Relaxed structures from a DFT study of the reaction Si2H6(g) → Si2H5* + H* (dissociative adsorption; Si2H5 goes to the Ge atom and H to the Si atom) at the two atoms of one dimer (bare Si and bare Ge) on clean Si(001)-2×1

They can include metastable forms and reference structures, such as a clean host or a free molecule. Learned potentials proposed many of the starting structures, and made any amorphous part.

A slab (GeH38Si113), relaxed in r2SCAN+rVV10 with the first 64 atoms held:
152
Lattice="15.3748 0 0 0 15.3748 0 0 0 27.5" pbc="T T F"
H 1.922 0.789 6
H 5.766 0.789 6
H 9.609 0.789 6
H 13.453 0.789 6
H 1.922 3.055 6
H 5.766 3.055 6
H 9.609 3.055 6
H 13.453 3.055 6
H 1.922 4.633 6
H 5.766 4.633 6
H 9.609 4.633 6
H 13.453 4.633 6
H 1.922 6.899 6
H 5.766 6.899 6
H 9.609 6.899 6
H 13.453 6.899 6
H 1.922 8.476 6
H 5.766 8.476 6
H 9.609 8.476 6
H 13.453 8.476 6
H 1.922 10.742 6
H 5.766 10.742 6
H 9.609 10.742 6
H 13.453 10.742 6
H 1.922 12.32 6
H 5.766 12.32 6
H 9.609 12.32 6
H 13.453 12.32 6
H 1.922 14.586 6
H 5.766 14.586 6
H 9.609 14.586 6
H 13.453 14.586 6
Si 1.922 1.922 6.968
Si 5.766 1.922 6.968
Si 9.609 1.922 6.968
Si 13.453 1.922 6.968
Si 1.922 5.766 6.968
Si 5.766 5.766 6.968
Si 9.609 5.766 6.968
Si 13.453 5.766 6.968
Si 1.922 9.609 6.968
Si 5.766 9.609 6.968
Si 9.609 9.609 6.968
Si 13.453 9.609 6.968
Si 1.922 13.453 6.968
Si 5.766 13.453 6.968
Si 9.609 13.453 6.968
Si 13.453 13.453 6.968
Si 0 1.922 8.327
Si 3.844 1.922 8.327
Si 7.687 1.922 8.327
Si 11.531 1.922 8.327
Si 0 5.766 8.327
Si 3.844 5.766 8.327
Si 7.687 5.766 8.327
Si 11.531 5.766 8.327
Si 0 9.609 8.327
Si 3.844 9.609 8.327
Si 7.687 9.609 8.327
Si 11.531 9.609 8.327
Si 0 13.453 8.327
Si 3.844 13.453 8.327
Si 7.687 13.453 8.327
Si 11.531 13.453 8.327
Si 3.91 0 9.682
Si 7.674 0 9.685
Si 11.594 0 9.684
Si 15.358 0 9.686
Si 3.86 3.843 9.685
Si 7.628 3.845 9.685
Si 11.544 3.843 9.688
Si 15.308 3.842 9.68
Si 3.907 7.687 9.68
Si 7.67 7.687 9.683
Si 11.594 7.687 9.68
Si 15.353 7.688 9.683
Si 3.862 11.531 9.685
Si 7.63 11.53 9.686
Si 11.548 11.533 9.685
Si 15.311 11.532 9.681
Si 1.956 0.001 10.94
Si 9.64 0.001 10.945
Si 1.887 3.843 10.938
Si 1.949 7.69 10.933
Si 9.639 7.687 10.935
Si 1.891 11.531 10.941
Si 9.58 3.852 10.955
Si 9.585 11.526 10.951
Si 5.797 -0.001 11.141
Si 13.482 0 11.144
Si 5.738 3.844 11.139
Si 13.424 3.839 11.138
Si 5.792 7.688 11.137
Si 13.479 7.687 11.141
Si 5.739 11.529 11.14
Si 13.426 11.535 11.138
Si 1.923 1.923 12.269
Si 9.606 1.923 12.275
Si 1.91 5.77 12.256
Si 9.604 5.778 12.275
Si 1.92 9.606 12.267
Si 9.614 9.6 12.268
Si 1.923 13.454 12.267
Si 9.609 13.453 12.274
Si 5.769 1.923 12.547
Si 5.764 5.767 12.544
Si 13.439 5.759 12.542
Si 5.769 9.606 12.547
Si 13.442 9.615 12.542
Si 5.769 13.451 12.548
Si 13.451 1.92 12.554
Si 13.45 13.454 12.555
Si 3.744 1.815 13.8
Si 11.422 1.81 13.81
Si 0.108 2.025 13.807
Si 7.788 2.03 13.81
Si 0.093 5.65 13.793
Si 7.796 5.68 13.787
Si 3.728 5.874 13.78
Si 11.422 5.877 13.804
Si 3.739 9.501 13.799
Si 11.425 9.5 13.805
Si 0.095 9.719 13.794
Si 7.81 9.697 13.774
Si 0.108 13.348 13.803
Si 7.791 13.341 13.808
Si 3.742 13.56 13.8
Si 11.422 13.562 13.813
Si 1.003 -0.001 14.538
Si 2.858 3.844 14.527
Si 10.543 3.848 14.512
Si 0.96 7.683 14.524
Si 2.855 11.532 14.532
Si 10.538 11.526 14.516
Si 8.666 15.373 14.546
Si 8.574 7.689 14.719
Si 8.324 3.862 15.24
Si 3.188 7.68 15.24
Si 8.316 11.509 15.241
Si 3.229 0 15.262
Si 10.889 0 15.265
Si 0.638 3.845 15.258
Si 0.632 11.529 15.256
Ge 10.965 7.687 15.424
H 5.932 8.9 16.25
H 5.291 5.176 16.352
H 7.982 7.605 16.38
Si 6.651 7.953 17.127
Si 5.617 5.906 17.601
H 7.174 8.651 18.327
H 6.565 5.115 18.423
H 4.387 6.188 18.379

A slab (GeH38Si113), relaxed in r2SCAN+rVV10 with the first 64 atoms held:
152
Lattice="15.3748 0 0 0 15.3748 0 0 0 27.5" pbc="T T F"
H 1.922 0.789 6
H 5.766 0.789 6
H 9.609 0.789 6
H 13.453 0.789 6
H 1.922 3.055 6
H 5.766 3.055 6
H 9.609 3.055 6
H 13.453 3.055 6
H 1.922 4.633 6
H 5.766 4.633 6
H 9.609 4.633 6
H 13.453 4.633 6
H 1.922 6.899 6
H 5.766 6.899 6
H 9.609 6.899 6
H 13.453 6.899 6
H 1.922 8.476 6
H 5.766 8.476 6
H 9.609 8.476 6
H 13.453 8.476 6
H 1.922 10.742 6
H 5.766 10.742 6
H 9.609 10.742 6
H 13.453 10.742 6
H 1.922 12.32 6
H 5.766 12.32 6
H 9.609 12.32 6
H 13.453 12.32 6
H 1.922 14.586 6
H 5.766 14.586 6
H 9.609 14.586 6
H 13.453 14.586 6
Si 1.922 1.922 6.968
Si 5.766 1.922 6.968
Si 9.609 1.922 6.968
Si 13.453 1.922 6.968
Si 1.922 5.766 6.968
Si 5.766 5.766 6.968
Si 9.609 5.766 6.968
Si 13.453 5.766 6.968
Si 1.922 9.609 6.968
Si 5.766 9.609 6.968
Si 9.609 9.609 6.968
Si 13.453 9.609 6.968
Si 1.922 13.453 6.968
Si 5.766 13.453 6.968
Si 9.609 13.453 6.968
Si 13.453 13.453 6.968
Si 0 1.922 8.327
Si 3.844 1.922 8.327
Si 7.687 1.922 8.327
Si 11.531 1.922 8.327
Si 0 5.766 8.327
Si 3.844 5.766 8.327
Si 7.687 5.766 8.327
Si 11.531 5.766 8.327
Si 0 9.609 8.327
Si 3.844 9.609 8.327
Si 7.687 9.609 8.327
Si 11.531 9.609 8.327
Si 0 13.453 8.327
Si 3.844 13.453 8.327
Si 7.687 13.453 8.327
Si 11.531 13.453 8.327
Si 3.908 0 9.68
Si 7.673 0 9.685
Si 11.594 0 9.683
Si 15.357 0 9.686
Si 3.858 3.843 9.684
Si 7.628 3.845 9.685
Si 11.545 3.843 9.688
Si 15.309 3.842 9.681
Si 3.906 7.687 9.679
Si 7.671 7.688 9.684
Si 11.596 7.687 9.68
Si 15.356 7.688 9.686
Si 3.86 11.531 9.684
Si 7.629 11.529 9.685
Si 11.549 11.532 9.686
Si 15.31 11.532 9.682
Si 1.954 0.001 10.937
Si 9.641 0.001 10.944
Si 1.888 3.844 10.94
Si 1.953 7.688 10.938
Si 9.642 7.687 10.936
Si 1.89 11.53 10.941
Si 9.585 11.525 10.95
Si 9.581 3.85 10.953
Si 5.794 0.002 11.138
Si 13.48 0 11.144
Si 5.736 3.843 11.137
Si 13.424 3.841 11.141
Si 5.791 7.687 11.135
Si 13.48 7.687 11.143
Si 5.738 11.53 11.137
Si 13.426 11.532 11.142
Si 1.921 1.921 12.266
Si 9.607 1.922 12.275
Si 1.918 5.767 12.266
Si 9.609 5.776 12.273
Si 1.921 9.607 12.268
Si 9.614 9.601 12.269
Si 1.922 13.454 12.264
Si 9.609 13.452 12.271
Si 5.765 1.923 12.546
Si 5.761 5.765 12.541
Si 13.443 5.761 12.547
Si 5.765 9.608 12.542
Si 13.444 9.612 12.549
Si 5.763 13.454 12.542
Si 13.448 1.92 12.555
Si 13.45 13.455 12.554
Si 3.74 1.815 13.799
Si 11.42 1.812 13.814
Si 0.106 2.024 13.803
Si 7.786 2.035 13.807
Si 0.098 5.657 13.798
Si 7.795 5.672 13.774
Si 3.737 5.872 13.797
Si 11.422 5.872 13.808
Si 3.74 9.499 13.8
Si 11.423 9.498 13.812
Si 0.101 9.714 13.8
Si 7.804 9.7 13.768
Si 7.784 13.349 13.797
Si 0.108 13.35 13.802
Si 3.74 13.562 13.797
Si 11.422 13.564 13.812
Si 1.004 0 14.536
Si 8.661 0.003 14.542
Si 2.855 3.843 14.533
Si 10.533 3.847 14.516
Si 0.982 7.685 14.535
Si 2.861 11.531 14.532
Si 10.54 11.528 14.513
Si 8.56 7.685 14.71
Si 8.311 3.864 15.242
Si 0.638 11.531 15.25
Si 8.311 11.522 15.229
Si 3.229 0 15.263
Si 10.884 -0.001 15.266
Si 0.631 3.843 15.253
Si 3.209 7.684 15.256
Ge 10.944 7.681 15.423
H 7.781 7.51 16.281
H 6.062 9.211 16.497
Si 7.032 8.434 17.298
H 9.87 9.831 17.678
H 6.331 7.394 18.091
Si 8.659 9.619 18.499
H 8.072 10.907 18.937
H 8.999 8.789 19.683

A slab (GeH38Si113), relaxed in r2SCAN+rVV10 with the first 64 atoms held:
152
Lattice="15.3748 0 0 0 15.3748 0 0 0 27.5" pbc="T T F"
H 1.922 0.789 6
H 5.766 0.789 6
H 9.609 0.789 6
H 13.453 0.789 6
H 1.922 3.055 6
H 5.766 3.055 6
H 9.609 3.055 6
H 13.453 3.055 6
H 1.922 4.633 6
H 5.766 4.633 6
H 9.609 4.633 6
H 13.453 4.633 6
H 1.922 6.899 6
H 5.766 6.899 6
H 9.609 6.899 6
H 13.453 6.899 6
H 1.922 8.476 6
H 5.766 8.476 6
H 9.609 8.476 6
H 13.453 8.476 6
H 1.922 10.742 6
H 5.766 10.742 6
H 9.609 10.742 6
H 13.453 10.742 6
H 1.922 12.32 6
H 5.766 12.32 6
H 9.609 12.32 6
H 13.453 12.32 6
H 1.922 14.586 6
H 5.766 14.586 6
H 9.609 14.586 6
H 13.453 14.586 6
Si 1.922 1.922 6.968
Si 5.766 1.922 6.968
Si 9.609 1.922 6.968
Si 13.453 1.922 6.968
Si 1.922 5.766 6.968
Si 5.766 5.766 6.968
Si 9.609 5.766 6.968
Si 13.453 5.766 6.968
Si 1.922 9.609 6.968
Si 5.766 9.609 6.968
Si 9.609 9.609 6.968
Si 13.453 9.609 6.968
Si 1.922 13.453 6.968
Si 5.766 13.453 6.968
Si 9.609 13.453 6.968
Si 13.453 13.453 6.968
Si 0 1.922 8.327
Si 3.844 1.922 8.327
Si 7.687 1.922 8.327
Si 11.531 1.922 8.327
Si 0 5.766 8.327
Si 3.844 5.766 8.327
Si 7.687 5.766 8.327
Si 11.531 5.766 8.327
Si 0 9.609 8.327
Si 3.844 9.609 8.327
Si 7.687 9.609 8.327
Si 11.531 9.609 8.327
Si 0 13.453 8.327
Si 3.844 13.453 8.327
Si 7.687 13.453 8.327
Si 11.531 13.453 8.327
Si 3.909 0 9.681
Si 7.671 -0.001 9.684
Si 11.594 0 9.682
Si 15.359 0 9.685
Si 3.859 3.843 9.684
Si 7.625 3.846 9.683
Si 11.543 3.846 9.689
Si 15.31 3.843 9.679
Si 3.907 7.686 9.681
Si 7.67 7.687 9.685
Si 11.593 7.686 9.684
Si 15.357 7.687 9.686
Si 3.861 11.531 9.684
Si 7.628 11.53 9.684
Si 11.547 11.53 9.687
Si 15.313 11.533 9.679
Si 1.955 0 10.941
Si 9.638 0 10.939
Si 1.889 3.843 10.938
Si 1.953 7.686 10.94
Si 9.636 7.683 10.944
Si 1.892 11.531 10.939
Si 9.574 3.857 10.953
Si 9.58 11.526 10.952
Si 5.794 -0.001 11.14
Si 13.482 0 11.141
Si 5.736 3.841 11.139
Si 13.427 3.844 11.136
Si 5.793 7.683 11.139
Si 13.48 7.687 11.143
Si 5.738 11.531 11.138
Si 13.429 11.536 11.136
Si 1.922 1.923 12.267
Si 9.607 1.922 12.259
Si 1.92 5.764 12.266
Si 9.612 5.781 12.29
Si 1.925 9.609 12.266
Si 9.617 9.598 12.276
Si 1.926 13.453 12.267
Si 9.614 13.454 12.272
Si 5.771 1.92 12.545
Si 13.454 1.924 12.545
Si 5.768 5.761 12.547
Si 13.449 5.761 12.55
Si 5.765 9.607 12.54
Si 13.46 9.618 12.54
Si 5.77 13.452 12.548
Si 13.455 13.455 12.551
Si 3.742 1.816 13.8
Si 11.412 1.825 13.768
Si 0.105 2.028 13.802
Si 7.797 2.028 13.797
Si 7.781 5.645 13.824
Si 0.103 5.655 13.802
Si 3.738 5.869 13.798
Si 11.422 5.865 13.797
Si 3.742 9.501 13.8
Si 11.443 9.522 13.796
Si 0.109 9.716 13.799
Si 7.787 9.693 13.795
Si 0.11 13.345 13.802
Si 7.796 13.342 13.803
Si 3.743 13.559 13.802
Si 11.431 13.574 13.811
Si 0.994 0 14.534
Si 8.68 0.001 14.527
Si 2.855 3.842 14.539
Si 0.991 7.685 14.532
Si 2.86 11.53 14.535
Si 10.546 11.541 14.522
Si 8.651 7.67 14.556
Si 10.618 3.842 14.675
Si 10.904 0.025 15.246
Si 8.322 11.517 15.244
Si 3.218 0.001 15.258
Si 0.627 3.842 15.263
Si 8.299 3.824 15.294
Si 3.216 7.685 15.255
Si 0.635 11.529 15.257
Ge 10.953 7.705 15.377
H 11.414 3.589 16.243
H 12.947 5.348 16.832
Si 11.88 4.506 17.414
H 9.069 6.066 17.354
H 12.464 3.476 18.309
Si 10.035 5.59 18.368
H 10.572 6.73 19.153
H 9.382 4.617 19.277
